Relaxed structures: R-3 CaSnO3(01-12) on P4/nmm LaOF(001)

1 cell of CaSnO3(01-12) on 2 of LaOF(001), with [01-1-1] along [110]; the film is strained by +4.3% and −4.3% in the plane and −0.2% along its normal. The learned potential PET-MAD placed the film on the substrate, for up to three pairs of terminations. DFT then relaxed up to 6 Å on each side of the interface, with the rest of the substrate held and the rest of the film rigid, and the same atoms of each slab alone.

The interface (10 Ca, 16 F, 16 La, 46 O and 10 Sn atoms), relaxed in r2SCAN+rVV10:
98
Lattice="4.0587 4.0587 0 -4.0587 4.0587 0 0 0 56" pbc="T T F"
F -4.033 4.056 6.826
F 0.025 4.056 6.826
La -0.001 2.022 8.182
La -0.001 6.081 8.182
O 2.029 2.029 9.337
O 2.029 6.087 9.337
O -0.001 0.001 9.577
O -0.001 4.059 9.577
La -2.035 4.058 10.716
La 2.024 4.058 10.716
F 0 0 12.377
F -2.029 2.029 12.377
F 2.029 2.029 12.377
F 0 4.059 12.377
La 0 2.029 14.021
La 0 6.088 14.021
O 0 0 15.276
O -2.029 2.029 15.276
O 2.029 2.029 15.276
O 0 4.059 15.276
La -2.029 4.059 16.53
La 2.029 4.059 16.53
F 0 0 18.174
F -2.029 2.029 18.174
F 2.029 2.029 18.174
F 0 4.059 18.174
La 0 2.029 19.818
La 0 6.088 19.818
O 0 0 21.073
O -2.029 2.029 21.073
O 2.029 2.029 21.073
O 0 4.059 21.073
La -2.029 4.059 22.327
La 2.029 4.059 22.327
F 0 0 23.971
F -2.029 2.029 23.971
F 2.029 2.029 23.971
F 0 4.059 23.971
La 0.004 2.046 25.633
La -0.006 6.084 25.607
O 2.029 2.069 26.84
O 0.006 8.101 26.772
O 2.024 6.09 26.909
O 0.001 4.074 26.954
La -2.071 4.078 28.111
La 2.072 4.083 28.095
F 0.134 1.499 28.965
F -0.387 6.397 29.167
O -2.017 3.146 30.453
O 1.03 4.373 30.678
Ca 0.035 2.206 30.973
Sn 0.359 6.304 31.092
O -1.599 6.106 31.692
O -0.115 0.13 31.911
Sn 2.023 3.959 32.549
Ca -1.904 4.135 32.707
O 1.338 5.889 32.896
O 0.166 3.139 33.128
O 2.448 3.436 34.494
O -2.754 4.704 34.759
Ca 0.443 6.511 34.913
Sn 0.609 2.585 35.055
O -1.318 2.373 35.711
O 0.189 4.516 35.917
Sn -1.737 4.306 36.586
Ca 2.487 4.435 36.729
O 1.613 2.183 36.881
O 0.484 7.491 37.141
O -1.292 3.776 38.523
O 1.639 5.027 38.784
Ca 0.764 2.774 38.937
Sn 0.929 6.962 39.079
O -0.998 6.751 39.745
O 0.509 0.777 39.952
Sn 2.641 4.626 40.621
Ca -1.252 4.755 40.764
O -2.127 2.502 40.916
O 0.804 3.752 41.176
O 3.086 4.096 42.558
O -2.1 5.346 42.819
Ca -2.975 3.094 42.972
Sn 1.249 3.223 43.114
O -0.679 3.012 43.78
O 0.828 5.155 43.987
Ca -0.918 0.995 44.749
Sn -1.09 4.952 44.663
O 2.249 2.826 44.949
O -2.929 4.091 45.23
O -0.645 4.455 46.6
O 2.3 5.668 46.722
Ca 1.386 3.355 47.038
Sn -2.461 3.526 47.158
O -0.32 7.316 47.834
O 1.151 1.359 48.146
Sn -0.842 1.188 48.524
O -1.331 3.131 48.897
Ca -0.516 5.275 48.91
O 1.555 4.437 49.176

The strained slab of R-3 CaSnO3(01-12) alone (10 Ca, 30 O and 10 Sn atoms), relaxed in r2SCAN+rVV10:
50
Lattice="4.0587 4.0587 0 -4.0587 4.0587 0 0 0 32" pbc="T T F"
O -2.047 3.081 6.682
Ca 0.028 2.247 6.956
O 0.828 4.396 6.959
Sn 0.353 6.338 7.337
O -1.639 6.162 7.702
O -0.174 0.206 8.015
Sn 1.966 3.994 8.688
Ca -1.873 4.171 8.82
O 1.256 5.91 9.133
O 0.152 3.063 9.251
O 2.434 3.431 10.612
O -2.741 4.699 10.901
Ca 0.425 6.53 11.11
Sn 0.6 2.573 11.191
O -1.319 2.368 11.861
O 0.187 4.511 12.068
Sn -1.739 4.302 12.737
Ca 2.486 4.43 12.88
O 1.611 2.178 13.032
O 0.483 7.487 13.292
O -1.294 3.772 14.674
O 1.637 5.022 14.935
Ca 0.763 2.769 15.088
Sn 0.928 6.958 15.23
O -1 6.746 15.896
O 0.507 0.772 16.103
Sn 2.639 4.621 16.772
Ca -1.254 4.75 16.915
O -2.128 2.498 17.067
O 0.802 3.747 17.327
O 3.085 4.091 18.709
O -2.102 5.342 18.97
Ca -2.976 3.089 19.122
Sn 1.247 3.218 19.265
O -0.68 3.007 19.931
O 0.827 5.151 20.138
Sn -1.091 4.948 20.813
Ca -0.919 0.991 20.9
O 2.247 2.822 21.1
O -2.93 4.087 21.381
O -0.646 4.45 22.751
O 2.298 5.664 22.873
Ca 1.385 3.35 23.188
Sn -2.462 3.521 23.309
O -0.321 7.311 23.985
O 1.15 1.355 24.297
Sn -0.844 1.184 24.675
O -1.332 3.127 25.048
Ca -0.518 5.271 25.06
O 1.554 4.433 25.326
